Relaxed structures from a DFT study of a single Cu adatom on Ti(0001)

They can include metastable forms and reference structures, such as a clean host or a free molecule. Learned potentials proposed many of the starting structures, and made any amorphous part.

A clean slab (Ti64, net moment 0.5 μB), relaxed in r2SCAN+rVV10 with the first 32 atoms held:
64
Lattice="11.712 0 0 5.856 10.1429 0 0 0 22.4" pbc="T T F"
Ti 0 0 2
Ti 2.928 0 2
Ti 5.856 0 2
Ti 8.784 0 2
Ti 1.464 2.536 2
Ti 4.392 2.536 2
Ti 7.32 2.536 2
Ti 10.248 2.536 2
Ti 2.928 5.071 2
Ti 5.856 5.071 2
Ti 8.784 5.071 2
Ti 11.712 5.071 2
Ti 4.392 7.607 2
Ti 7.32 7.607 2
Ti 10.248 7.607 2
Ti 13.176 7.607 2
Ti 2.928 1.69 4.313
Ti 5.856 1.69 4.313
Ti 8.784 1.69 4.313
Ti 11.712 1.69 4.313
Ti 4.392 4.226 4.313
Ti 7.32 4.226 4.313
Ti 10.248 4.226 4.313
Ti 13.176 4.226 4.313
Ti 5.856 6.762 4.313
Ti 8.784 6.762 4.313
Ti 11.712 6.762 4.313
Ti 14.64 6.762 4.313
Ti 7.32 9.298 4.313
Ti 10.248 9.298 4.313
Ti 13.176 9.298 4.313
Ti 16.104 9.298 4.313
Ti 0 0 6.778
Ti 2.928 0 6.778
Ti 5.856 0 6.778
Ti 8.784 0 6.778
Ti 1.464 2.536 6.778
Ti 4.392 2.536 6.778
Ti 7.32 2.536 6.778
Ti 10.248 2.536 6.778
Ti 2.928 5.071 6.778
Ti 5.856 5.071 6.778
Ti 8.784 5.071 6.778
Ti 11.712 5.071 6.778
Ti 4.392 7.607 6.778
Ti 7.32 7.607 6.778
Ti 10.248 7.607 6.778
Ti 13.176 7.607 6.778
Ti 2.928 1.69 8.977
Ti 5.856 1.69 8.977
Ti 8.784 1.69 8.977
Ti 11.712 1.69 8.977
Ti 4.392 4.226 8.977
Ti 7.32 4.226 8.977
Ti 10.248 4.226 8.977
Ti 13.176 4.226 8.977
Ti 5.856 6.762 8.977
Ti 8.784 6.762 8.977
Ti 11.712 6.762 8.977
Ti 14.64 6.762 8.977
Ti 7.32 9.298 8.977
Ti 10.248 9.298 8.977
Ti 13.176 9.298 8.977
Ti 16.104 9.298 8.977

A clean slab (Ti64, net moment 17.2 μB), relaxed in PBEsol with the first 32 atoms held:
64
Lattice="11.6044 0 0 5.8022 10.0497 0 0 0 22.1941" pbc="T T F"
Ti 0 0 1.982
Ti 2.901 0 1.982
Ti 5.802 0 1.982
Ti 8.703 0 1.982
Ti 1.451 2.512 1.982
Ti 4.352 2.512 1.982
Ti 7.253 2.512 1.982
Ti 10.154 2.512 1.982
Ti 2.901 5.025 1.982
Ti 5.802 5.025 1.982
Ti 8.703 5.025 1.982
Ti 11.604 5.025 1.982
Ti 4.352 7.537 1.982
Ti 7.253 7.537 1.982
Ti 10.154 7.537 1.982
Ti 13.055 7.537 1.982
Ti 2.901 1.675 4.273
Ti 5.802 1.675 4.273
Ti 8.703 1.675 4.273
Ti 11.604 1.675 4.273
Ti 4.352 4.187 4.273
Ti 7.253 4.187 4.273
Ti 10.154 4.187 4.273
Ti 13.055 4.187 4.273
Ti 5.802 6.7 4.273
Ti 8.703 6.7 4.273
Ti 11.604 6.7 4.273
Ti 14.506 6.7 4.273
Ti 7.253 9.212 4.273
Ti 10.154 9.212 4.273
Ti 13.055 9.212 4.273
Ti 15.956 9.212 4.273
Ti 0 0 6.657
Ti 2.901 0 6.657
Ti 5.802 0 6.657
Ti 8.703 0 6.657
Ti 1.451 2.512 6.657
Ti 4.352 2.512 6.657
Ti 7.253 2.512 6.657
Ti 10.154 2.512 6.657
Ti 2.901 5.025 6.657
Ti 5.802 5.025 6.657
Ti 8.703 5.025 6.657
Ti 11.604 5.025 6.657
Ti 4.352 7.537 6.657
Ti 7.253 7.537 6.657
Ti 10.154 7.537 6.657
Ti 13.055 7.537 6.657
Ti 2.901 1.675 8.8
Ti 5.802 1.675 8.8
Ti 8.703 1.675 8.8
Ti 11.604 1.675 8.8
Ti 4.352 4.187 8.8
Ti 7.253 4.187 8.8
Ti 10.154 4.187 8.8
Ti 13.055 4.187 8.8
Ti 5.802 6.7 8.8
Ti 8.703 6.7 8.8
Ti 11.604 6.7 8.8
Ti 14.506 6.7 8.8
Ti 7.253 9.212 8.8
Ti 10.154 9.212 8.8
Ti 13.055 9.212 8.8
Ti 15.956 9.212 8.8

A clean slab (Ti64, net moment 17.1 μB), relaxed in PBEsol with the first 32 atoms held:
64
Lattice="11.6044 0 0 5.8022 10.0497 0 0 0 22.1941" pbc="T T F"
Ti 0 0 1.982
Ti 2.901 0 1.982
Ti 5.802 0 1.982
Ti 8.703 0 1.982
Ti 1.451 2.512 1.982
Ti 4.352 2.512 1.982
Ti 7.253 2.512 1.982
Ti 10.154 2.512 1.982
Ti 2.901 5.025 1.982
Ti 5.802 5.025 1.982
Ti 8.703 5.025 1.982
Ti 11.604 5.025 1.982
Ti 4.352 7.537 1.982
Ti 7.253 7.537 1.982
Ti 10.154 7.537 1.982
Ti 13.055 7.537 1.982
Ti 2.901 1.675 4.273
Ti 5.802 1.675 4.273
Ti 8.703 1.675 4.273
Ti 11.604 1.675 4.273
Ti 4.352 4.187 4.273
Ti 7.253 4.187 4.273
Ti 10.154 4.187 4.273
Ti 13.055 4.187 4.273
Ti 5.802 6.7 4.273
Ti 8.703 6.7 4.273
Ti 11.604 6.7 4.273
Ti 14.506 6.7 4.273
Ti 7.253 9.212 4.273
Ti 10.154 9.212 4.273
Ti 13.055 9.212 4.273
Ti 15.956 9.212 4.273
Ti 0 0 6.657
Ti 2.901 0 6.657
Ti 5.802 0 6.657
Ti 8.703 0 6.657
Ti 1.451 2.512 6.657
Ti 4.352 2.512 6.657
Ti 7.253 2.512 6.657
Ti 10.154 2.512 6.657
Ti 2.901 5.025 6.657
Ti 5.802 5.025 6.657
Ti 8.703 5.025 6.657
Ti 11.604 5.025 6.657
Ti 4.352 7.537 6.657
Ti 7.253 7.537 6.657
Ti 10.154 7.537 6.657
Ti 13.055 7.537 6.657
Ti 2.901 1.675 8.8
Ti 5.802 1.675 8.8
Ti 8.703 1.675 8.8
Ti 11.604 1.675 8.8
Ti 4.352 4.187 8.8
Ti 7.253 4.187 8.8
Ti 10.154 4.187 8.8
Ti 13.055 4.187 8.8
Ti 5.802 6.7 8.8
Ti 8.703 6.7 8.8
Ti 11.604 6.7 8.8
Ti 14.506 6.7 8.8
Ti 7.253 9.212 8.8
Ti 10.154 9.212 8.8
Ti 13.055 9.212 8.8
Ti 15.956 9.212 8.8

A clean slab (Ti64, net moment 1.9 μB), relaxed in RPBE with the first 32 atoms held:
64
Lattice="11.8676 0 0 5.9338 10.2777 0 0 0 22.6977" pbc="T T F"
Ti 0 0 2.027
Ti 2.967 0 2.027
Ti 5.934 0 2.027
Ti 8.901 0 2.027
Ti 1.484 2.569 2.027
Ti 4.45 2.569 2.027
Ti 7.417 2.569 2.027
Ti 10.384 2.569 2.027
Ti 2.967 5.139 2.027
Ti 5.934 5.139 2.027
Ti 8.901 5.139 2.027
Ti 11.868 5.139 2.027
Ti 4.45 7.708 2.027
Ti 7.417 7.708 2.027
Ti 10.384 7.708 2.027
Ti 13.351 7.708 2.027
Ti 2.967 1.713 4.37
Ti 5.934 1.713 4.37
Ti 8.901 1.713 4.37
Ti 11.868 1.713 4.37
Ti 4.45 4.282 4.37
Ti 7.417 4.282 4.37
Ti 10.384 4.282 4.37
Ti 13.351 4.282 4.37
Ti 5.934 6.852 4.37
Ti 8.901 6.852 4.37
Ti 11.868 6.852 4.37
Ti 14.835 6.852 4.37
Ti 7.417 9.421 4.37
Ti 10.384 9.421 4.37
Ti 13.351 9.421 4.37
Ti 16.318 9.421 4.37
Ti 0 0 6.821
Ti 2.967 0 6.821
Ti 5.934 0 6.821
Ti 8.901 0 6.821
Ti 1.484 2.569 6.821
Ti 4.45 2.569 6.821
Ti 7.417 2.569 6.821
Ti 10.384 2.569 6.821
Ti 2.967 5.139 6.821
Ti 5.934 5.139 6.821
Ti 8.901 5.139 6.821
Ti 11.868 5.139 6.821
Ti 4.45 7.708 6.821
Ti 7.417 7.708 6.821
Ti 10.384 7.708 6.821
Ti 13.351 7.708 6.821
Ti 2.967 1.713 9.027
Ti 5.934 1.713 9.027
Ti 8.901 1.713 9.027
Ti 11.868 1.713 9.027
Ti 4.45 4.282 9.027
Ti 7.417 4.282 9.027
Ti 10.384 4.282 9.027
Ti 13.351 4.282 9.027
Ti 5.934 6.852 9.027
Ti 8.901 6.852 9.027
Ti 11.868 6.852 9.027
Ti 14.835 6.852 9.027
Ti 7.417 9.421 9.027
Ti 10.384 9.421 9.027
Ti 13.351 9.421 9.027
Ti 16.318 9.421 9.027
